Relaxed structures from a DFT study of H at the Σ9 (111)/(-1-15)[1-10] asymmetric tilt grain boundary in fcc Cu

They can include metastable forms and reference structures, such as a clean host or a free molecule. Learned potentials proposed many of the starting structures, and made any amorphous part.

A slab (Cu216H), relaxed in r2SCAN with the first 36 atoms held:
217
Lattice="7.5851 0 0 0 13.1378 0 0 0 36.36" pbc="T T F"
Cu 0.634 2.524 16.839
Cu 3.162 2.524 16.839
Cu 5.69 2.524 16.839
Cu 1.898 9.424 17.022
Cu 4.426 9.424 17.022
Cu 6.955 9.424 17.022
Cu 0.634 4.901 17.358
Cu 3.162 4.901 17.358
Cu 5.69 4.901 17.358
Cu 0.634 11.555 17.568
Cu 3.162 11.555 17.568
Cu 5.69 11.555 17.568
Cu 1.898 0.599 17.704
Cu 4.426 0.599 17.704
Cu 6.955 0.599 17.704
Cu 0.634 7.413 17.713
Cu 3.162 7.413 17.713
Cu 5.69 7.413 17.713
Cu 1.898 3.541 19.184
Cu 4.426 3.541 19.184
Cu 6.955 3.541 19.184
Cu 0.634 10.026 19.457
Cu 3.162 10.026 19.457
Cu 5.69 10.026 19.457
Cu 0.634 1.389 19.61
Cu 3.162 1.389 19.61
Cu 5.69 1.389 19.61
Cu 0.634 5.734 19.612
Cu 3.162 5.734 19.612
Cu 5.69 5.734 19.612
Cu 1.898 12.249 19.642
Cu 4.426 12.249 19.642
Cu 6.955 12.249 19.642
Cu 1.898 7.91 19.709
Cu 4.426 7.91 19.709
Cu 6.955 7.91 19.709
Cu 3.19 5.741 6.529
Cu 5.712 5.742 6.529
Cu 0.658 5.772 6.515
Cu 1.923 11.908 6.505
Cu 4.453 11.912 6.506
Cu 6.983 11.908 6.505
H 0.66 2.56 6.786
Cu 1.925 7.946 6.799
Cu 4.448 7.942 6.803
Cu 6.973 7.946 6.8
Cu 1.914 1.275 7.03
Cu 6.99 1.277 7.03
Cu 4.452 1.267 7.055
Cu 1.916 3.771 7.573
Cu 4.45 3.772 7.61
Cu 6.987 3.772 7.575
Cu 0.66 10.055 7.574
Cu 3.19 10.059 7.574
Cu 5.715 10.059 7.574
Cu 0.659 12.694 8.408
Cu 3.177 12.728 8.392
Cu 5.726 12.728 8.392
Cu 1.918 6.157 8.535
Cu 4.45 6.168 8.543
Cu 6.982 6.157 8.536
Cu 3.188 2.052 9.028
Cu 5.712 2.052 9.027
Cu 0.657 2.032 9.075
Cu 1.923 8.553 9.149
Cu 6.979 8.553 9.149
Cu 4.451 8.559 9.152
Cu 1.923 10.959 9.689
Cu 4.447 10.979 9.675
Cu 6.973 10.959 9.691
Cu 0.654 4.418 9.78
Cu 3.174 4.413 9.76
Cu 5.719 4.413 9.76
Cu 1.922 0.302 10.434
Cu 4.447 0.302 10.437
Cu 6.971 0.302 10.435
Cu 0.655 6.887 10.568
Cu 3.181 6.884 10.568
Cu 5.713 6.885 10.568
Cu 1.92 2.72 11.126
Cu 4.443 2.717 11.124
Cu 6.967 2.72 11.126
Cu 0.652 9.296 11.182
Cu 3.183 9.297 11.179
Cu 5.706 9.298 11.179
Cu 4.44 5.145 11.82
Cu 1.912 5.152 11.835
Cu 6.968 5.152 11.835
Cu 0.647 11.706 11.752
Cu 3.175 11.703 11.754
Cu 5.704 11.704 11.754
Cu 0.647 1.032 12.515
Cu 3.174 1.033 12.513
Cu 5.704 1.033 12.512
Cu 1.913 7.622 12.653
Cu 4.44 7.619 12.651
Cu 6.968 7.622 12.652
Cu 0.644 3.455 13.188
Cu 3.173 3.456 13.191
Cu 5.701 3.456 13.191
Cu 1.908 10.011 13.231
Cu 4.436 10.012 13.23
Cu 6.966 10.01 13.231
Cu 1.906 12.432 13.776
Cu 4.434 12.432 13.774
Cu 6.962 12.432 13.776
Cu 0.642 5.86 13.872
Cu 3.173 5.857 13.871
Cu 5.696 5.857 13.87
Cu 1.907 1.813 14.599
Cu 4.435 1.812 14.595
Cu 6.964 1.813 14.599
Cu 0.642 8.385 14.807
Cu 3.171 8.384 14.802
Cu 5.699 8.385 14.802
Cu 1.901 4.144 15.295
Cu 4.431 4.142 15.296
Cu 6.96 4.144 15.296
Cu 0.636 10.784 15.258
Cu 3.165 10.784 15.258
Cu 5.693 10.784 15.258
Cu 0.64 0.058 15.726
Cu 3.168 0.058 15.726
Cu 5.696 0.058 15.726
Cu 1.903 6.536 15.861
Cu 4.43 6.537 15.862
Cu 6.957 6.536 15.861
Cu 0.643 2.892 21.51
Cu 3.172 2.892 21.511
Cu 5.7 2.892 21.511
Cu 1.907 0.658 21.645
Cu 4.435 0.658 21.645
Cu 6.963 0.658 21.645
Cu 1.906 5.021 21.62
Cu 4.434 5.022 21.62
Cu 6.962 5.021 21.62
Cu 1.907 9.426 21.642
Cu 4.436 9.425 21.642
Cu 6.964 9.426 21.642
Cu 0.641 7.206 21.716
Cu 3.17 7.206 21.715
Cu 5.698 7.206 21.715
Cu 0.642 11.579 21.663
Cu 3.171 11.579 21.663
Cu 5.699 11.579 21.662
Cu 1.918 2.144 23.637
Cu 4.447 2.144 23.637
Cu 6.975 2.144 23.637
Cu 0.652 4.31 23.67
Cu 3.181 4.311 23.671
Cu 5.709 4.31 23.671
Cu 1.915 6.489 23.738
Cu 4.444 6.489 23.738
Cu 6.972 6.489 23.738
Cu 0.653 8.694 23.722
Cu 3.182 8.694 23.722
Cu 5.71 8.694 23.722
Cu 1.917 10.879 23.722
Cu 4.445 10.879 23.722
Cu 6.973 10.879 23.721
Cu 0.653 13.073 23.698
Cu 3.181 13.073 23.698
Cu 5.709 13.073 23.698
Cu 0.655 1.407 25.727
Cu 3.183 1.407 25.727
Cu 5.711 1.407 25.727
Cu 1.918 3.589 25.738
Cu 4.447 3.589 25.738
Cu 6.975 3.589 25.737
Cu 0.654 5.767 25.781
Cu 3.182 5.767 25.781
Cu 5.71 5.767 25.781
Cu 1.919 7.962 25.786
Cu 4.447 7.962 25.786
Cu 6.975 7.962 25.785
Cu 0.654 10.154 25.782
Cu 3.182 10.154 25.783
Cu 5.71 10.154 25.783
Cu 1.918 12.349 25.767
Cu 4.446 12.349 25.767
Cu 6.975 12.349 25.767
Cu 1.93 0.682 27.8
Cu 4.458 0.682 27.8
Cu 6.986 0.682 27.8
Cu 0.664 2.867 27.798
Cu 3.192 2.867 27.798
Cu 5.721 2.867 27.798
Cu 1.929 5.049 27.828
Cu 4.457 5.049 27.828
Cu 6.985 5.048 27.827
Cu 0.665 7.239 27.84
Cu 3.193 7.239 27.84
Cu 5.722 7.239 27.84
Cu 1.929 9.431 27.839
Cu 4.457 9.431 27.84
Cu 6.985 9.431 27.839
Cu 0.665 11.624 27.826
Cu 3.193 11.624 27.826
Cu 5.721 11.624 27.826
Cu 1.934 2.139 29.845
Cu 4.463 2.139 29.845
Cu 6.991 2.139 29.845
Cu 0.669 4.322 29.863
Cu 3.197 4.322 29.863
Cu 5.726 4.322 29.862
Cu 1.934 6.511 29.879
Cu 4.463 6.512 29.879
Cu 6.991 6.511 29.879
Cu 0.67 8.704 29.881
Cu 3.198 8.705 29.881
Cu 5.726 8.704 29.881
Cu 1.934 10.899 29.871
Cu 4.463 10.899 29.872
Cu 6.991 10.899 29.871
Cu 0.671 13.092 29.851
Cu 3.199 13.092 29.85
Cu 5.727 13.092 29.851
